Relaxed structures from a DFT study of these cases:
- B in place of one Mo atom in the top plane of the Mo(100) surface
- B in place of one Mo atom 1.4 Å below the Mo(100) surface
- B in place of one Mo atom 3.0 Å below the Mo(100) surface
- B in place of one Mo atom 4.6 Å below the Mo(100) surface

They can include metastable forms, forms that only their symmetry keeps from distorting, and reference structures, such as a clean host or a free molecule. Many lattices were held, and may come from another functional. Learned potentials proposed many of the starting structures, and made any amorphous part.

A slab (1 B and 55 Mo atoms), relaxed in rev-vdW-DF2 with the first 16 atoms held:
56
Lattice="8.9059 0 0 0 8.9059 0 0 0 22.9" pbc="T T F"
Mo 2.227 0 5.5
Mo 6.679 0 5.5
Mo 0 2.227 5.5
Mo 4.453 2.227 5.5
Mo 2.227 4.453 5.5
Mo 6.679 4.453 5.5
Mo 0 6.679 5.5
Mo 4.453 6.679 5.5
Mo 0 0 7.074
Mo 4.453 0 7.074
Mo 2.227 2.227 7.074
Mo 6.679 2.227 7.074
Mo 0 4.453 7.074
Mo 4.453 4.453 7.074
Mo 2.227 6.679 7.074
Mo 6.679 6.679 7.074
Mo 2.225 0.002 8.616
Mo 6.682 0.001 8.626
Mo 4.452 2.226 8.621
Mo 8.905 2.226 8.632
Mo 2.224 4.45 8.616
Mo 6.682 4.452 8.626
Mo -0.001 6.679 8.63
Mo 4.454 6.679 8.622
Mo 4.454 0.008 10.219
Mo 2.225 2.227 10.224
Mo 6.678 2.227 10.211
Mo 4.454 4.445 10.219
Mo 8.905 4.455 10.215
Mo 2.219 6.68 10.22
Mo 6.687 6.68 10.217
Mo 8.905 8.904 10.215
Mo 2.242 4.454 11.748
Mo 4.443 6.679 11.707
Mo 2.242 8.905 11.748
Mo 0.009 2.227 11.79
Mo 4.441 2.226 11.75
Mo 6.671 4.465 11.785
Mo 0.008 6.68 11.773
Mo 6.671 8.894 11.785
Mo 6.631 2.226 13.342
Mo 2.254 2.226 13.429
Mo 0.045 4.463 13.365
Mo 4.433 4.477 13.406
Mo 2.249 6.679 13.395
Mo 6.613 6.68 13.399
Mo 0.046 8.896 13.366
Mo 4.433 8.883 13.406
B 4.429 6.68 14.055
Mo 2.228 0.002 14.752
Mo 6.937 0.091 14.824
Mo 4.473 2.229 14.768
Mo 8.667 2.231 14.813
Mo 2.224 4.444 14.752
Mo 6.935 4.36 14.824
Mo 8.681 6.68 14.808

A slab (1 B and 55 Mo atoms), relaxed in rev-vdW-DF2 with the first 16 atoms held:
56
Lattice="8.9059 0 0 0 8.9059 0 0 0 22.9" pbc="T T F"
Mo 2.227 0 5.5
Mo 6.679 0 5.5
Mo 0 2.227 5.5
Mo 4.453 2.227 5.5
Mo 2.227 4.453 5.5
Mo 6.679 4.453 5.5
Mo 0 6.679 5.5
Mo 4.453 6.679 5.5
Mo 0 0 7.074
Mo 4.453 0 7.074
Mo 2.227 2.227 7.074
Mo 6.679 2.227 7.074
Mo 0 4.453 7.074
Mo 4.453 4.453 7.074
Mo 2.227 6.679 7.074
Mo 6.679 6.679 7.074
Mo 6.679 0.006 8.609
Mo -0.001 2.229 8.638
Mo 4.454 2.229 8.638
Mo 6.679 4.46 8.616
Mo 0.004 6.674 8.623
Mo 4.449 6.674 8.623
Mo 2.226 8.904 8.61
Mo 2.227 4.444 8.656
Mo 4.46 0.008 10.183
Mo 8.899 0.008 10.183
Mo 2.226 2.219 10.21
Mo 6.679 2.251 10.198
Mo 0.015 4.457 10.221
Mo 4.438 4.456 10.221
Mo 2.226 6.641 10.206
Mo 6.679 6.693 10.209
Mo 6.679 0.055 11.738
Mo 6.679 4.471 11.73
Mo 2.227 8.864 11.714
Mo 0.039 2.249 11.801
Mo 4.414 2.249 11.801
Mo 4.464 6.707 11.753
Mo 8.895 6.707 11.753
Mo 2.226 4.368 11.945
B 2.226 1.947 12.72
Mo 4.498 0.037 13.352
Mo 8.861 0.036 13.351
Mo 6.679 2.296 13.396
Mo 4.57 4.622 13.382
Mo 8.789 4.623 13.382
Mo 2.228 6.739 13.361
Mo 6.679 6.781 13.425
Mo 0.793 2.473 14.414
Mo 3.657 2.475 14.413
Mo 2.225 0.249 14.622
Mo 6.68 0.114 14.737
Mo 6.679 4.488 14.754
Mo 0.114 6.808 14.771
Mo 4.345 6.807 14.77
Mo 2.224 4.567 14.887

A slab (1 B and 55 Mo atoms), relaxed in rev-vdW-DF2 with the first 16 atoms held:
56
Lattice="8.9059 0 0 0 8.9059 0 0 0 22.9" pbc="T T F"
Mo 2.227 0 5.5
Mo 6.679 0 5.5
Mo 0 2.227 5.5
Mo 4.453 2.227 5.5
Mo 2.227 4.453 5.5
Mo 6.679 4.453 5.5
Mo 0 6.679 5.5
Mo 4.453 6.679 5.5
Mo 0 0 7.074
Mo 4.453 0 7.074
Mo 2.227 2.227 7.074
Mo 6.679 2.227 7.074
Mo 0 4.453 7.074
Mo 4.453 4.453 7.074
Mo 2.227 6.679 7.074
Mo 6.679 6.679 7.074
Mo 2.229 0 8.626
Mo 6.685 0 8.629
Mo 4.455 2.228 8.622
Mo 8.902 2.229 8.625
Mo 2.225 4.453 8.632
Mo 6.679 4.453 8.616
Mo 4.455 6.678 8.622
Mo 8.902 6.677 8.625
Mo 0.005 0 10.203
Mo 4.457 0 10.199
Mo 2.23 2.23 10.204
Mo 6.681 2.254 10.21
Mo 4.473 4.453 10.203
Mo 8.875 4.453 10.219
Mo 2.229 6.676 10.204
Mo 6.681 6.652 10.21
B 6.658 4.453 11.084
Mo 2.238 0 11.775
Mo 6.697 0 11.755
Mo 4.471 2.229 11.766
Mo 8.901 2.242 11.765
Mo 2.243 4.453 11.764
Mo 4.47 6.676 11.765
Mo 8.901 6.663 11.765
Mo 6.687 2.255 13.333
Mo 0.022 4.452 13.348
Mo 4.526 4.453 13.313
Mo 6.687 6.65 13.332
Mo 0.021 0 13.363
Mo 4.499 0 13.355
Mo 2.224 2.232 13.359
Mo 2.224 6.672 13.359
Mo 6.864 4.45 14.731
Mo 4.268 2.212 14.778
Mo 8.744 2.219 14.752
Mo 2.522 4.453 14.788
Mo 4.269 6.698 14.778
Mo 8.744 6.685 14.752
Mo 2.456 8.904 14.794
Mo 6.837 8.901 14.761

A slab (1 B and 55 Mo atoms), relaxed in rev-vdW-DF2 with the first 16 atoms held:
56
Lattice="8.9059 0 0 0 8.9059 0 0 0 22.9" pbc="T T F"
Mo 2.227 0 5.5
Mo 6.679 0 5.5
Mo 0 2.227 5.5
Mo 4.453 2.227 5.5
Mo 2.227 4.453 5.5
Mo 6.679 4.453 5.5
Mo 0 6.679 5.5
Mo 4.453 6.679 5.5
Mo 0 0 7.074
Mo 4.453 0 7.074
Mo 2.227 2.227 7.074
Mo 6.679 2.227 7.074
Mo 0 4.453 7.074
Mo 4.453 4.453 7.074
Mo 2.227 6.679 7.074
Mo 6.679 6.679 7.074
Mo 2.23 0.001 8.627
Mo 6.684 0 8.627
Mo 4.454 2.228 8.622
Mo 8.903 2.229 8.62
Mo 2.226 4.453 8.633
Mo 6.679 4.454 8.615
Mo 4.454 6.678 8.623
Mo 8.903 6.676 8.621
Mo 0.005 0 10.208
Mo 4.458 0 10.201
Mo 2.23 2.23 10.202
Mo 6.681 2.253 10.21
Mo 4.477 4.453 10.202
Mo 8.874 4.454 10.223
Mo 2.23 6.676 10.203
Mo 6.681 6.653 10.211
B 6.659 4.452 11.088
Mo 6.701 0.002 11.746
Mo 2.232 0.003 11.778
Mo 4.474 2.231 11.768
Mo 8.9 2.242 11.754
Mo 2.239 4.455 11.768
Mo 4.475 6.679 11.769
Mo 8.898 6.668 11.754
Mo 6.7 2.244 13.341
Mo 4.539 4.456 13.303
Mo 6.699 6.67 13.346
Mo 0.007 0.002 13.379
Mo 4.504 0.002 13.353
Mo 2.212 2.237 13.352
Mo 8.901 4.455 13.357
Mo 2.212 6.676 13.351
Mo 8.828 2.226 14.736
Mo 6.779 4.465 14.705
Mo 8.83 6.665 14.735
Mo 2.47 0.014 14.8
Mo 6.761 0.019 14.75
Mo 4.249 2.215 14.784
Mo 2.528 4.46 14.789
Mo 4.248 6.682 14.784

A slab (1 B and 55 Mo atoms), relaxed in rev-vdW-DF2 with the first 16 atoms held:
56
Lattice="8.9059 0 0 0 8.9059 0 0 0 22.9" pbc="T T F"
Mo 2.227 0 5.5
Mo 6.679 0 5.5
Mo 0 2.227 5.5
Mo 4.453 2.227 5.5
Mo 2.227 4.453 5.5
Mo 6.679 4.453 5.5
Mo 0 6.679 5.5
Mo 4.453 6.679 5.5
Mo 0 0 7.074
Mo 4.453 0 7.074
Mo 2.227 2.227 7.074
Mo 6.679 2.227 7.074
Mo 0 4.453 7.074
Mo 4.453 4.453 7.074
Mo 2.227 6.679 7.074
Mo 6.679 6.679 7.074
Mo 2.198 0.001 8.629
Mo 6.707 0.001 8.626
Mo 4.451 2.227 8.616
Mo 8.904 2.197 8.628
Mo 2.227 4.453 8.616
Mo 6.683 4.453 8.616
Mo 4.451 6.681 8.615
Mo 8.904 6.706 8.621
Mo 4.464 0.003 10.186
Mo 2.2 2.202 10.18
Mo 6.702 2.21 10.18
Mo 0.002 4.459 10.189
Mo 4.455 4.455 10.193
Mo 2.205 6.706 10.177
Mo 6.699 6.698 10.177
B 0.058 0.073 10.512
Mo 2.23 0.008 11.735
Mo 6.739 0.007 11.728
Mo 0.002 2.225 11.739
Mo 4.456 2.233 11.747
Mo 2.239 4.46 11.742
Mo 0.002 6.71 11.727
Mo 4.457 6.685 11.746
Mo 6.688 4.46 11.756
Mo 0.031 0.01 13.264
Mo 4.485 0.009 13.319
Mo 2.212 2.234 13.332
Mo 6.66 2.236 13.329
Mo 0.045 4.465 13.33
Mo 4.473 4.459 13.349
Mo 2.211 6.69 13.327
Mo 6.662 6.684 13.324
Mo 2.438 0.006 14.757
Mo 6.958 0.003 14.766
Mo 4.258 2.206 14.762
Mo 8.69 2.21 14.764
Mo 2.417 4.462 14.756
Mo 6.934 4.463 14.774
Mo 4.255 6.717 14.759
Mo 8.691 6.717 14.762

A slab (1 B and 55 Mo atoms), relaxed in rev-vdW-DF2 with the first 16 atoms held:
56
Lattice="8.9059 0 0 0 8.9059 0 0 0 22.9" pbc="T T F"
Mo 2.227 0 5.5
Mo 6.679 0 5.5
Mo 0 2.227 5.5
Mo 4.453 2.227 5.5
Mo 2.227 4.453 5.5
Mo 6.679 4.453 5.5
Mo 0 6.679 5.5
Mo 4.453 6.679 5.5
Mo 0 0 7.074
Mo 4.453 0 7.074
Mo 2.227 2.227 7.074
Mo 6.679 2.227 7.074
Mo 0 4.453 7.074
Mo 4.453 4.453 7.074
Mo 2.227 6.679 7.074
Mo 6.679 6.679 7.074
Mo 2.199 0.006 8.635
Mo 0.004 2.201 8.633
Mo 4.452 2.228 8.613
Mo 2.23 4.455 8.614
Mo 6.683 4.452 8.616
Mo 4.45 6.681 8.614
Mo 8.902 6.7 8.619
Mo 6.704 8.905 8.623
Mo 4.465 0.001 10.187
B 0.341 0.375 10.247
Mo 2.211 2.212 10.187
Mo 6.694 2.206 10.185
Mo 0 4.459 10.192
Mo 4.453 4.454 10.198
Mo 2.201 6.698 10.182
Mo 6.692 6.691 10.182
Mo 2.234 0.012 11.732
Mo 6.732 0.003 11.725
Mo 0.007 2.23 11.738
Mo 4.458 2.235 11.749
Mo 2.24 4.463 11.745
Mo 0 6.703 11.723
Mo 4.459 6.684 11.748
Mo 6.688 4.461 11.757
Mo 0.025 0.005 13.257
Mo 4.494 0.01 13.316
Mo 2.209 2.236 13.335
Mo 6.662 2.236 13.326
Mo 0.045 4.474 13.331
Mo 2.206 6.691 13.323
Mo 6.662 6.682 13.327
Mo 4.473 4.456 13.352
Mo 2.443 0.006 14.759
Mo 6.956 0.014 14.764
Mo 4.246 2.2 14.768
Mo 8.685 2.204 14.764
Mo 2.429 4.468 14.763
Mo 6.936 4.467 14.777
Mo 4.24 6.719 14.762
Mo 8.696 6.719 14.763
